Relaxed structures: Pn-3m Cu2O(110) on R-3m CuGaO2(01-12)

2 cells of Cu2O(110) on 3 of CuGaO2(01-12), with [1-10] along [01-1-1]; the film is strained by +4.7% and −0.3% in the plane and −3.8% along its normal. The learned potential PET-MAD placed the film on the substrate, for up to three pairs of terminations. DFT then relaxed up to 6 Å on each side of the interface, with the rest of the substrate held and the rest of the film rigid, and the same atoms of each slab alone.

The interface (91 Cu, 27 Ga and 86 O atoms), relaxed in r2SCAN+rVV10:
204
Lattice="0 5.9763 0 -8.8799 0 0 0 0 57.6" pbc="T T F"
O -5.921 1.851 7.076
O -2.961 1.851 7.076
O -0.001 1.851 7.076
Cu -8.879 0.082 7.646
Cu -5.919 0.082 7.646
Cu -2.959 0.082 7.646
Ga -7.401 2.864 7.663
Ga -4.441 2.864 7.663
Ga -1.481 2.864 7.663
O -5.919 4.229 8.03
O -2.959 4.229 8.03
O 0.001 4.229 8.03
O -7.399 2.615 9.58
O -4.439 2.615 9.58
O -1.479 2.615 9.58
Ga -5.92 3.848 10.015
Ga -2.96 3.848 10.015
Ga 0 3.848 10.015
Cu -7.397 0.838 10.081
Cu -4.437 0.838 10.081
Cu -1.477 0.838 10.081
O -7.399 5.037 10.554
O -4.439 5.037 10.554
O -1.479 5.037 10.554
O -5.92 3.352 11.953
O -2.96 3.352 11.953
O 0 3.352 11.953
Cu -5.92 1.578 12.482
Cu -2.96 1.578 12.482
Cu 0 1.578 12.482
Ga -7.4 4.566 12.482
Ga -4.44 4.566 12.482
Ga -1.48 4.566 12.482
O -5.92 5.78 13.012
O -2.96 5.78 13.012
O 0 5.78 13.012
O -7.4 4.085 14.409
O -4.44 4.085 14.409
O -1.48 4.085 14.409
Cu -7.4 2.311 14.939
Cu -4.44 2.311 14.939
Cu -1.48 2.311 14.939
Ga -5.92 5.299 14.939
Ga -2.96 5.299 14.939
Ga 0 5.299 14.939
O -7.4 0.537 15.468
O -4.44 0.537 15.468
O -1.48 0.537 15.468
O -5.92 4.818 16.866
O -2.96 4.818 16.866
O 0 4.818 16.866
Ga -7.4 0.056 17.395
Ga -4.44 0.056 17.395
Ga -1.48 0.056 17.395
Cu -5.92 3.044 17.395
Cu -2.96 3.044 17.395
Cu 0 3.044 17.395
O -5.92 1.27 17.925
O -2.96 1.27 17.925
O 0 1.27 17.925
O -7.4 5.551 19.322
O -4.44 5.551 19.322
O -1.48 5.551 19.322
Ga -5.92 0.789 19.852
Ga -2.96 0.789 19.852
Ga 0 0.789 19.852
Cu -7.4 3.777 19.852
Cu -4.44 3.777 19.852
Cu -1.48 3.777 19.852
O -7.4 2.003 20.381
O -4.44 2.003 20.381
O -1.48 2.003 20.381
O -5.92 0.308 21.779
O -2.96 0.308 21.779
O 0 0.308 21.779
Ga -7.4 1.522 22.308
Ga -4.44 1.522 22.308
Ga -1.48 1.522 22.308
Cu -5.92 4.51 22.308
Cu -2.96 4.51 22.308
Cu 0 4.51 22.308
O -8.869 2.733 22.814
O -5.922 2.734 22.838
O -2.969 2.735 22.81
O -7.393 1.035 24.246
O -4.446 1.046 24.241
O -1.479 1.081 24.225
Ga -8.847 2.276 24.74
Ga -2.988 2.296 24.729
Cu -1.473 5.278 24.656
Ga -5.925 2.278 24.802
Cu -7.385 5.229 24.762
Cu -4.462 5.241 24.752
O -1.471 3.506 25.143
O -7.397 3.455 25.298
O -4.456 3.466 25.281
O -0.041 1.845 26.704
O -2.915 1.874 26.676
O -5.91 1.767 26.768
Cu -2.974 0.067 26.95
Ga -1.47 3.175 27.022
Cu -5.852 5.913 27.06
Cu -0.049 0.059 27.151
Ga -4.432 3.001 27.326
Ga -7.426 3.007 27.361
O -2.969 4.285 27.491
O -0.036 4.27 27.592
O -5.933 4.163 27.694
Cu -7.272 5.584 28.982
Cu -2.434 4.963 29.144
O -7.921 2.539 29.291
O -3.969 2.512 29.251
Cu -0.147 1.117 29.782
Cu -4.822 1.013 29.863
Cu -4.825 4.013 30.018
Cu -0.122 4.032 29.978
O -5.836 5.538 30.297
O -1.184 5.642 30.314
Cu -2.797 2.65 30.778
Cu -7 2.603 30.903
Cu -2.665 5.781 31.444
Cu -7.224 5.648 31.494
O -1.847 2.727 32.421
O -6.167 2.709 32.554
Cu -0.72 4.188 32.638
Cu -5.092 1.222 32.683
Cu -0.731 1.261 32.651
Cu -5.07 4.191 32.689
O -4.013 5.709 32.704
O -8.542 5.719 32.782
Cu -7.218 5.711 34.049
Cu -2.778 5.711 34.049
Cu -7.22 2.722 34.054
Cu -2.78 2.722 34.054
Cu -4.998 1.224 35.495
Cu -0.558 1.224 35.495
O -8.361 2.721 35.495
O -3.921 2.721 35.495
Cu -4.999 4.219 35.494
Cu -0.559 4.219 35.494
O -6.081 5.711 35.494
O -1.641 5.711 35.494
Cu -7.218 2.723 36.934
Cu -2.778 2.723 36.934
Cu -7.22 5.71 36.939
Cu -2.78 5.71 36.939
Cu -4.999 1.231 38.379
Cu -0.559 1.231 38.379
O -6.081 2.723 38.379
O -1.641 2.723 38.379
Cu -4.998 4.213 38.381
Cu -0.558 4.213 38.381
O -8.361 5.71 38.381
O -3.921 5.71 38.381
Cu -7.22 2.722 39.825
Cu -2.78 2.722 39.825
Cu -7.218 5.711 39.82
Cu -2.778 5.711 39.82
Cu -4.998 1.224 41.266
Cu -0.558 1.224 41.266
O -8.361 2.721 41.266
O -3.921 2.721 41.266
Cu -4.999 4.219 41.265
Cu -0.559 4.219 41.265
O -6.081 5.711 41.265
O -1.641 5.711 41.265
Cu -7.218 2.723 42.705
Cu -2.778 2.723 42.705
Cu -7.22 5.71 42.71
Cu -2.78 5.71 42.71
Cu -4.999 1.231 44.15
Cu -0.559 1.231 44.15
O -6.081 2.723 44.15
O -1.641 2.723 44.15
Cu -4.998 4.213 44.151
Cu -0.558 4.213 44.151
O -8.361 5.71 44.151
O -3.921 5.71 44.151
Cu -7.22 2.722 45.595
Cu -2.78 2.722 45.595
Cu -7.218 5.711 45.59
Cu -2.778 5.711 45.59
Cu -5.073 1.241 47.014
Cu -0.633 1.241 47.014
O -8.408 2.723 46.978
O -3.969 2.723 46.978
Cu -5.076 4.205 47.013
Cu -0.636 4.205 47.013
O -6.146 5.713 47.076
O -1.706 5.713 47.076
Cu -7.07 2.723 48.267
Cu -2.63 2.723 48.267
Cu -7.316 5.711 48.524
Cu -2.876 5.711 48.524
Cu -5.137 1.177 49.817
Cu -0.697 1.177 49.817
Cu -5.143 4.279 49.817
Cu -0.703 4.279 49.817
O -6.134 2.726 49.9
O -1.694 2.726 49.9
O -8.488 5.714 49.917
O -4.048 5.714 49.917
Cu -7.918 2.728 50.543
Cu -3.478 2.728 50.543

The strained slab of Pn-3m Cu2O(110) alone (64 Cu and 32 O atoms), relaxed in r2SCAN+rVV10:
96
Lattice="0 5.9763 0 -8.8799 0 0 0 0 34.56" pbc="T T F"
Cu -7.241 1.22 6.711
Cu -2.799 4.206 6.712
O -8.401 2.661 6.981
O -3.96 2.767 6.981
O -1.641 5.649 6.977
O -6.081 5.755 6.977
Cu -4.831 1.154 7.179
Cu -0.772 1.287 7.18
Cu -5.21 4.143 7.18
Cu -0.389 4.276 7.179
Cu -2.895 2.544 8.524
Cu -7.335 2.882 8.524
Cu -7.147 5.532 8.52
Cu -2.706 5.871 8.521
Cu -0.596 1.181 9.931
Cu -5.007 1.26 9.931
O -6.112 2.744 9.929
O -1.672 2.686 9.929
Cu -5.034 4.248 9.931
Cu -0.566 4.169 9.931
O -8.37 5.674 9.925
O -3.93 5.732 9.924
Cu -7.242 2.714 11.366
Cu -2.801 2.714 11.366
Cu -7.24 5.703 11.361
Cu -2.8 5.703 11.361
Cu -5.019 1.216 12.807
Cu -0.579 1.216 12.807
O -8.383 2.713 12.808
O -3.943 2.713 12.808
Cu -5.02 4.211 12.806
Cu -0.58 4.211 12.806
O -6.103 5.703 12.806
O -1.663 5.703 12.806
Cu -7.24 2.715 14.247
Cu -2.8 2.715 14.247
Cu -7.242 5.702 14.251
Cu -2.801 5.702 14.251
Cu -5.02 1.223 15.692
Cu -0.58 1.223 15.692
O -6.103 2.715 15.692
O -1.663 2.715 15.692
Cu -5.019 4.205 15.693
Cu -0.579 4.205 15.693
O -8.383 5.702 15.693
O -3.943 5.702 15.693
Cu -7.242 2.714 17.137
Cu -2.801 2.714 17.137
Cu -7.24 5.703 17.132
Cu -2.8 5.703 17.132
Cu -5.019 1.216 18.578
Cu -0.579 1.216 18.578
O -8.383 2.713 18.578
O -3.943 2.713 18.578
Cu -5.02 4.211 18.577
Cu -0.58 4.211 18.577
O -6.103 5.703 18.577
O -1.663 5.703 18.577
Cu -7.24 2.715 20.017
Cu -2.8 2.715 20.017
Cu -7.242 5.702 20.022
Cu -2.801 5.702 20.022
Cu -5.02 1.223 21.462
Cu -0.58 1.223 21.462
O -6.103 2.715 21.462
O -1.663 2.715 21.462
Cu -5.019 4.205 21.463
Cu -0.579 4.205 21.463
O -8.383 5.702 21.463
O -3.943 5.702 21.463
Cu -7.242 2.714 22.907
Cu -2.801 2.714 22.907
Cu -7.24 5.703 22.902
Cu -2.8 5.703 22.902
Cu -5.095 1.233 24.326
Cu -0.655 1.233 24.326
O -8.43 2.715 24.29
O -3.99 2.715 24.29
Cu -5.098 4.197 24.325
Cu -0.658 4.197 24.325
O -6.168 5.705 24.388
O -1.728 5.705 24.388
Cu -7.092 2.714 25.579
Cu -2.652 2.714 25.579
Cu -7.337 5.703 25.836
Cu -2.897 5.703 25.836
Cu -5.158 1.169 27.129
Cu -0.718 1.169 27.129
Cu -5.164 4.271 27.129
Cu -0.724 4.271 27.129
O -6.156 2.718 27.212
O -1.716 2.718 27.212
O -8.509 5.706 27.23
O -4.069 5.706 27.23
Cu -7.939 2.72 27.855
Cu -3.499 2.72 27.855
